Relaxed surfaces of YB12 (Fm-3m)

Miller indices refer to the conventional cell with roughly a = 7.5 Å. A slab's termination, or an adsorbate's site, needn't be the most stable one. Unless it was free, the lattice is the bulk crystal's, which may come from another functional.

A (110) slab (72 B and 6 Y atoms), relaxed in RPBE:
78
Lattice="5.3314 0 0 0 15.0795 0 0 0 23.2971" pbc="T T F"
B 5.203 3.799 7.73
B 5.206 11.273 7.681
Y 0.03 7.54 7.762
B 2.529 7.531 8.474
B 4.542 2.567 8.616
B 4.504 10.066 8.624
B 0.955 12.182 8.625
B 4.529 12.505 8.571
B 0.962 2.896 8.666
B 0.951 4.74 8.689
B 4.518 5.012 8.663
B 0.942 10.326 8.653
B 2.415 0.005 8.889
B 3.601 1.335 9.284
B 1.77 1.514 9.319
B 1.79 6.137 9.345
B 3.571 6.265 9.324
B 3.566 8.806 9.307
B 1.786 8.929 9.324
B 1.767 13.571 9.279
B 3.597 13.744 9.257
B 5.228 3.809 9.704
B 5.214 11.269 9.654
B 0.926 0.001 9.995
B 4.485 -0.001 10.089
B 0.906 7.536 10.193
B 4.482 7.534 10.239
Y 2.681 3.812 10.482
Y 2.681 11.273 10.475
B 3.603 1.292 11.138
B 1.777 13.764 11.121
B 3.611 13.789 11.113
B 1.772 1.308 11.152
B 1.761 6.234 11.189
B 3.579 6.234 11.182
B 1.759 8.85 11.157
B 3.586 8.841 11.156
B 5.313 11.301 11.328
B 5.32 3.779 11.393
B 2.677 15.071 11.904
B 2.684 7.548 11.969
B 0.893 2.462 12.145
B 0.907 10 12.14
B 4.412 10.008 12.141
B 0.904 12.615 12.108
B 4.418 12.616 12.115
B 4.394 2.478 12.159
B 0.889 5.085 12.176
B 4.386 5.06 12.184
Y 5.316 7.577 12.822
Y 5.316 15.037 12.816
B 1.76 11.313 13.104
B 3.516 11.316 13.058
B 3.512 3.771 13.208
B 1.74 3.769 13.302
B 2.783 7.581 13.643
B 2.77 15.04 13.593
B 0.896 2.256 13.978
B 4.396 2.435 14.013
B 4.4 5.105 14.04
B 0.898 5.278 14.018
B 0.88 9.92 13.973
B 4.431 10.044 13.99
B 4.426 12.584 13.973
B 0.876 12.713 13.952
B 0.251 3.765 14.408
B 1.703 0.873 14.632
B 1.724 8.523 14.644
B 3.48 13.838 14.634
B 1.714 14.109 14.608
B 3.455 1.203 14.681
B 3.468 6.345 14.726
B 1.71 6.667 14.672
B 3.493 8.784 14.673
B 0.136 11.318 14.823
Y 2.636 11.309 15.535
B 2.791 7.576 15.616
B 2.794 15.051 15.567

A (110) slab with H added as an adsorbate (72 B, 1 H and 6 Y atoms), relaxed in RPBE with the first 49 atoms held:
79
Lattice="5.3314 0 0 0 15.0795 0 0 0 23.2971" pbc="T T F"
B 5.206 11.273 6.431
B 5.203 3.799 6.48
Y 0.03 7.54 6.512
B 2.529 7.531 7.224
B 4.529 12.505 7.321
B 4.542 2.567 7.366
B 0.962 2.896 7.416
B 0.951 4.74 7.439
B 4.518 5.012 7.413
B 4.504 10.066 7.374
B 0.942 10.326 7.403
B 0.955 12.182 7.375
B 2.415 0.005 7.639
B 3.601 1.335 8.034
B 1.767 13.571 8.029
B 3.597 13.744 8.007
B 1.77 1.514 8.069
B 1.79 6.137 8.095
B 3.571 6.265 8.074
B 3.566 8.806 8.057
B 1.786 8.929 8.074
B 5.214 11.269 8.404
B 5.228 3.809 8.454
B 0.926 0.001 8.745
B 4.485 -0.001 8.839
B 0.906 7.536 8.943
B 4.482 7.534 8.989
Y 2.681 3.812 9.232
Y 2.681 11.273 9.225
B 1.772 1.308 9.902
B 3.603 1.292 9.888
B 1.761 6.234 9.939
B 3.579 6.234 9.932
B 1.759 8.85 9.907
B 3.586 8.841 9.906
B 1.777 13.764 9.871
B 3.611 13.789 9.863
B 5.32 3.779 10.143
B 5.313 11.301 10.078
B 2.684 7.548 10.719
B 2.677 15.071 10.654
B 0.893 2.462 10.895
B 4.394 2.478 10.909
B 0.889 5.085 10.926
B 4.386 5.06 10.934
B 0.907 10 10.89
B 4.412 10.008 10.891
B 0.904 12.615 10.858
B 4.418 12.616 10.865
Y 5.313 7.572 11.564
Y 5.313 15.043 11.559
B 1.783 11.312 11.792
B 3.511 11.315 11.771
B 3.507 3.771 11.964
B 1.731 3.769 12.052
B 2.753 15.044 12.342
B 2.763 7.578 12.394
B 0.883 2.256 12.732
B 0.886 9.931 12.716
B 4.412 10.016 12.716
B 4.406 12.611 12.692
B 0.883 12.701 12.686
B 4.386 2.428 12.76
B 4.389 5.111 12.788
B 0.884 5.278 12.773
B 0.229 3.763 13.157
B 1.693 0.874 13.385
B 3.443 1.201 13.43
B 1.695 6.669 13.425
B 1.716 8.533 13.395
B 3.492 8.769 13.417
B 3.48 13.849 13.376
B 1.711 14.095 13.357
B 3.455 6.349 13.474
B 0.054 11.32 13.539
Y 2.654 11.317 14.195
B 2.784 15.044 14.318
B 2.778 7.58 14.367
H 0.068 11.34 14.783

A (331) slab (72 B and 6 Y atoms), relaxed in r2SCAN:
78
Lattice="5.2967 0 0 2.6483 11.5438 0 0 0 25.6564" pbc="T T F"
B 2.854 0.581 7.766
B 5.688 4.383 7.965
B 4.339 5.242 8.232
B 3.386 2.055 8.277
B 1.689 1.601 8.455
B 5.785 5.921 8.451
B 4.298 3.457 8.6
Y 5.319 8.553 8.611
B 0.919 3.085 8.802
B 6.143 11.141 8.946
B 4.391 11.43 8.894
B 1.604 4.739 9.219
B 3.27 4.728 9.334
B 2.751 8.729 9.327
B 2.819 1.018 9.618
B 4.413 6.192 9.804
B 7.078 10.11 9.887
B 3.543 10.224 9.861
B 6.197 6.351 10.012
Y 5.277 1.149 10.373
B 3.569 7.622 10.416
B 6.075 3.693 10.493
B 4.3 3.872 10.516
B 1.803 7.708 10.507
B 4.437 9.091 11.006
B 5.355 5.222 11.075
B 6.156 9.107 11.056
B 2.718 1.424 11.216
B 1.709 2.828 11.653
B 3.504 2.92 11.683
B 3.558 10.533 11.675
B 7.046 10.514 11.715
Y 2.622 5.482 12.007
B 1.754 0.349 12.264
B 3.551 0.332 12.319
B 3.56 8.08 12.25
B 7.047 8.107 12.284
B 0.879 1.811 12.847
B 4.418 1.834 12.809
B 5.28 5.658 12.775
B 2.665 9.531 12.881
B 1.745 3.314 13.337
B 3.543 3.296 13.392
B 4.385 7.109 13.406
B 6.195 7.082 13.372
Y 5.323 9.707 13.65
B 6.196 4.675 13.941
B 1.793 0.726 13.973
B 3.588 0.817 14.003
B 4.387 4.656 13.982
B 2.579 2.222 14.441
B 1.789 6.082 14.6
B 2.59 9.967 14.582
B 3.508 6.098 14.651
B 6.142 7.481 15.15
B 3.645 11.317 15.14
B 4.376 7.567 15.241
B 7.167 11.497 15.163
Y 5.316 2.497 15.283
B 7.044 8.838 15.644
B 4.402 4.965 15.796
B 6.164 5.079 15.77
B 3.532 8.997 15.852
B 2.478 2.627 16.038
B 5.194 6.46 16.33
B 4.675 10.461 16.322
B 6.341 10.45 16.438
B 1.802 4.049 16.71
B 3.554 3.759 16.762
B 4.377 0.56 16.855
Y 2.626 6.636 17.046
B 0.999 0.189 17.056
B 3.607 2.045 17.201
B 2.16 9.268 17.205
B 1.91 1.591 17.38
B 3.606 9.948 17.424
B 7.553 10.806 17.692
B 2.443 3.065 17.891

A (511) slab (96 B and 8 Y atoms), relaxed in r2SCAN with the first 39 atoms held:
104
Lattice="5.2967 0 0 -2.6483 13.7611 0 0 0 26.5987" pbc="T T F"
B 0.894 3.561 11.235
B 4.402 3.561 11.235
B 1.754 8.161 11.273
B 3.543 8.161 11.273
B -0.859 12.742 11.254
B 0.859 12.742 11.254
B 0 0.702 11.741
B -0.894 5.282 11.722
B 0.894 5.282 11.722
Y 2.648 1.529 11.975
B 0 2.356 12.209
B -1.754 11.537 12.228
B 1.754 11.537 12.228
B 1.789 4.077 12.695
B 3.508 4.077 12.695
B -0.894 8.658 12.676
B 0.894 8.658 12.676
B -1.754 13.258 12.715
B 1.754 13.258 12.715
B 0 5.799 13.182
B -0.894 10.379 13.163
B 0.894 10.379 13.163
Y 2.648 6.626 13.416
B 0.894 2.872 13.669
B 4.402 2.872 13.669
B 0 7.453 13.65
B 1.789 9.174 14.137
B 3.508 9.174 14.137
B -0.894 13.754 14.118
B 0.894 13.754 14.118
B 0.894 4.594 14.156
B 4.402 4.594 14.156
B 1.754 1.715 14.605
B 3.543 1.715 14.605
B 0 10.896 14.624
Y 2.648 11.722 14.858
B -0.894 7.969 15.111
B 0.894 7.969 15.111
B 0 12.549 15.092
Y 0.099 0.197 7.757
B 2.662 1.687 7.826
B 1.095 9.553 8.005
B -0.458 10.055 8.051
B 2.869 5.48 8.253
B 4.296 2.543 8.414
B 1.051 2.564 8.42
B 2.798 3.725 8.437
B 0.806 11.158 8.419
B 3.557 7.052 8.509
B 2.132 8.415 8.646
B -0.826 11.558 8.601
B -1.527 8.831 8.751
Y 0.056 5.013 9.131
B 2.056 6.606 9.163
B 3.571 1.301 9.327
B 1.804 1.354 9.386
B 1.693 12.115 9.697
B -0.732 7.657 9.826
B -1.792 12.233 9.751
B 1.774 3.094 9.86
B 3.577 3.05 9.882
B 0.945 7.642 9.869
B 4.415 0.097 10.179
B 2.664 9.288 10.222
B 0.917 0.183 10.256
B 3.551 6.46 10.637
Y -0.014 10.155 10.694
B 2.621 10.968 10.717
B 1.768 6.459 10.857
B 1.801 5.051 15.479
B 3.571 5.1 15.539
B 0.863 0.526 15.615
B 4.432 0.539 15.601
B -0.865 9.68 15.573
B 0.915 9.663 15.582
B 1.775 6.764 15.947
B 2.658 2.269 16.094
Y 0.011 3.121 16.103
B 3.559 6.785 16.191
B 2.696 3.947 16.574
B 0.956 13.055 16.562
B -0.805 13.201 16.736
B 0.969 5.563 16.909
B -1.707 10.188 16.94
B -0.715 5.564 16.984
B 1.804 10.108 16.972
B 3.428 0.948 17.125
B 1.661 1.184 17.118
B 1.836 11.918 17.493
B 2.07 6.594 17.633
B -1.64 11.982 17.594
Y 0.076 8.195 17.683
B 3.767 4.388 18.062
B 2.13 4.802 18.138
B 4.422 1.705 18.212
B 3.572 6.152 18.301
B 2.845 9.386 18.321
B 0.755 2.108 18.36
B -0.892 10.677 18.389
B 1.007 10.67 18.374
B 2.902 7.689 18.548
B 2.707 11.14 18.746
B -0.474 3.189 18.768
B 1.075 3.69 18.783

A (210) slab (84 B and 7 Y atoms), relaxed in r2SCAN with the first 31 atoms held:
91
Lattice="7.4906 0 0 -3.7453 8.3748 0 0 0 26.5034" pbc="T T F"
B 2.48 2.806 11.588
B 5.01 2.806 11.588
B -1.265 5.591 11.566
B 1.265 5.591 11.566
B 0 8.353 11.588
B -1.265 3.893 12.131
B 1.265 3.893 12.131
B 0 6.722 12.131
B 2.48 1.109 12.154
B 5.01 1.109 12.154
B 3.745 2.241 12.719
Y 3.745 5.025 12.697
B 3.745 7.809 12.675
B 1.265 0.566 13.241
B 6.226 0.566 13.241
B 0 3.328 13.263
B -1.265 6.156 13.263
B 1.265 6.156 13.263
B 0 1.697 13.806
B -1.265 4.459 13.829
B 1.265 4.459 13.829
B -2.48 7.243 13.806
B 2.48 7.243 13.806
B 3.745 2.784 14.35
Y 3.745 0 14.372
B 0 5.591 14.394
B 1.265 1.131 14.938
B 6.226 1.131 14.938
B 2.48 3.916 14.916
B 5.01 3.916 14.916
B 3.745 6.678 14.938
Y 3.727 3.229 7.829
B 3.761 6.698 7.806
B 2.728 0.185 8.291
B -0.038 1.665 8.31
B -2.267 7.444 8.289
B 2.376 7.216 8.387
B 1.476 4.317 8.522
B -1.451 4.363 8.499
B 3.713 8.33 8.594
B 1.259 2.7 8.703
B 6.181 2.732 8.663
B 2.664 5.543 8.691
B 4.94 5.617 8.656
B 3.701 1.018 9.318
B 0 4.021 9.316
Y 0.063 6.611 9.439
B 4.946 2.208 9.813
B 2.484 2.247 9.888
B 3.782 4.987 9.936
B -2.496 7.885 9.979
B 2.445 7.879 9.951
B 2.46 0.565 10.496
B 5.005 0.554 10.494
B 3.753 3.369 10.465
B 2.506 6.143 10.466
B -2.474 6.167 10.477
Y -0.018 1.699 11.045
B -0.003 4.474 11.002
B 3.742 7.298 11.034
B 2.479 2.206 15.458
B 5.012 2.206 15.457
B 3.745 5.066 15.481
B -2.449 7.808 15.499
B 2.449 7.807 15.498
B 0 0.531 16.047
Y 0.002 3.389 16.043
B -0.002 6.111 16
B 2.537 4.53 16.644
B 4.953 4.531 16.644
B -1.225 7.284 16.624
B 1.224 7.285 16.624
B 3.745 1.794 16.754
B 2.329 2.785 17.13
B 5.162 2.782 17.128
B -1.31 5.592 17.154
B 1.309 5.591 17.152
B 3.745 0.141 17.269
B 3.746 3.516 17.447
B 0.001 1.007 17.701
Y 3.745 6.858 17.676
B 1.176 2.393 18.338
B 6.319 2.394 18.334
B 0.002 5.068 18.394
B -1.236 7.966 18.426
B 1.237 7.966 18.423
B 1.451 0.805 18.499
B 6.04 0.805 18.496
B -0.916 6.402 18.66
B 0.925 6.4 18.66
B 0.002 3.441 18.809

A (311) slab (60 B and 5 Y atoms), relaxed in r2SCAN with the first 26 atoms held:
65
Lattice="5.2967 0 0 -2.6483 8.7835 0 0 0 26.5925" pbc="T T F"
B -0.859 7.187 11.434
B 0.859 7.187 11.434
B 0 0.021 12.197
B 0.894 2.924 12.167
B 4.402 2.924 12.167
B -1.754 5.838 12.197
B 1.754 5.838 12.197
Y 2.648 0.799 12.563
B 0 1.576 12.93
B -0.894 4.542 12.93
B 0.894 4.542 12.93
B -1.754 7.456 12.96
B 1.754 7.456 12.96
B 1.789 3.194 13.693
B 3.508 3.194 13.693
B -0.894 7.715 14.426
B 0.894 7.715 14.426
B 0.894 1.846 14.455
B 4.402 1.846 14.455
B 0 4.812 14.455
Y 2.648 5.59 14.822
B 1.754 0.55 15.188
B 3.543 0.55 15.188
B -0.894 3.464 15.218
B 0.894 3.464 15.218
B 0 6.367 15.188
B -0.921 4.855 7.723
B 0.623 5.313 7.844
B 2.258 2.413 7.927
B 0.049 8.002 8.014
Y -2.619 8.75 8.134
B 3.307 3.745 8.227
B 2.619 0.843 8.306
B 1.586 3.872 8.381
B 1.076 6.795 8.414
B -0.659 6.512 8.479
B 0.775 2.432 9.116
B 4.301 2.424 9.099
B 1.643 1.038 9.852
B 3.49 1.068 9.888
B 2.583 4.046 9.944
B -1.663 6.794 9.917
B 1.899 7.028 9.911
Y -0.03 4.77 10.389
B -1.833 8.466 10.592
B 1.712 2.64 10.698
B 3.517 2.704 10.685
B 2.61 5.574 10.683
B 1.699 8.582 10.712
B -1.779 7.986 15.946
B 1.782 7.983 15.938
B 1.743 3.679 16.702
B 3.549 3.679 16.702
B -0.887 6.633 16.733
B 0.894 6.63 16.733
B 2.649 0.766 16.781
Y -0.001 1.752 16.993
B 2.645 2.373 17.145
B 1.835 5.405 17.461
B 3.481 5.405 17.463
B -0.983 8.214 17.519
B 0.987 8.212 17.513
B 2.652 8.157 17.864
B -0.799 4.243 17.979
B 0.786 4.277 17.97

A (511) slab (96 B and 8 Y atoms), relaxed in r2SCAN with the first 38 atoms held:
104
Lattice="5.2967 0 0 -2.6483 13.7611 0 0 0 26.8708" pbc="T T F"
B 1.754 6.44 11.526
B 3.543 6.44 11.526
B 2.648 11.02 11.507
B 0.894 3.561 11.975
B 4.402 3.561 11.975
B 1.754 8.161 12.013
B 3.543 8.161 12.013
B -0.859 12.742 11.994
B 0.859 12.742 11.994
B 0 0.702 12.481
B -0.894 5.282 12.462
B 0.894 5.282 12.462
Y 2.648 1.529 12.715
B 0 2.356 12.948
B -1.754 11.537 12.968
B 1.754 11.537 12.968
B 1.789 4.077 13.435
B 3.508 4.077 13.435
B -0.894 8.658 13.416
B 0.894 8.658 13.416
B -1.754 13.258 13.455
B 1.754 13.258 13.455
B 0 5.799 13.922
B -0.894 10.379 13.903
B 0.894 10.379 13.903
Y 2.648 6.626 14.156
B 0.894 2.872 14.409
B 4.402 2.872 14.409
B 0 7.453 14.39
B 0.894 4.594 14.896
B 4.402 4.594 14.896
B 1.789 9.174 14.877
B 3.508 9.174 14.877
B -0.894 13.754 14.858
B 0.894 13.754 14.858
B 1.754 1.715 15.345
B 3.543 1.715 15.345
B 0 10.896 15.364
B 3.09 2.107 7.907
B -1.603 11.525 7.869
B 1.878 3.312 8.142
B 3.386 3.645 8.101
B 2.073 11.224 8.107
B -0.381 12.768 8.159
Y 5.179 0.086 8.373
B 2.509 0.673 8.532
B -0.903 9.942 8.535
B 0.764 10.159 8.726
B 0.737 2.582 9.097
B 4.37 2.601 9.119
B 0.935 11.992 9.059
B 3.695 6.978 9.193
B 2.175 7.489 9.243
B -0.678 11.523 9.312
B 3.447 8.723 9.354
B 2.586 4.257 9.572
B 1.686 9.013 9.632
Y -0.07 5.039 9.821
B 1.619 1.284 9.967
B 2.55 5.924 10.042
B 3.435 1.369 10.061
B 0.902 7.62 10.522
B 1.881 12.355 10.511
B 1.722 3.008 10.563
B 3.501 3.078 10.615
B -0.794 7.643 10.555
B -1.646 12.111 10.605
B 0.793 0.105 10.943
B 4.333 0.246 11.034
B 2.695 9.382 11.048
Y 0.015 10.171 11.351
Y 2.653 11.718 15.525
B -0.992 7.902 15.756
B -0.034 12.546 15.861
B 0.753 8.114 16.005
B 0.911 0.54 16.342
B 4.509 0.528 16.282
B 3.5 5.018 16.315
B 1.642 5.134 16.342
B -0.698 9.537 16.349
B 1.02 9.832 16.333
B 3.347 6.749 16.621
B 2.519 2.194 16.756
B 1.586 6.877 16.956
Y -0.073 3.089 17.116
B 2.537 3.871 17.203
B -1.062 12.969 17.341
B 0.699 13.165 17.465
B 3.704 1.103 17.633
B 2.054 10.28 17.745
B 0.468 5.745 17.79
B 4.135 5.826 17.826
B -1.513 10.068 17.753
B 2.064 0.794 17.893
B -1.995 11.619 18.082
B 1.781 12.119 18.168
B 2.877 7.157 18.284
B 2.873 8.914 18.428
B 1.49 4.633 18.534
Y 0.209 8.34 18.531
B 2.912 2.137 18.611
B 1.554 6.289 18.899
B 2.952 5.376 19.045
B 2.605 3.68 19.133
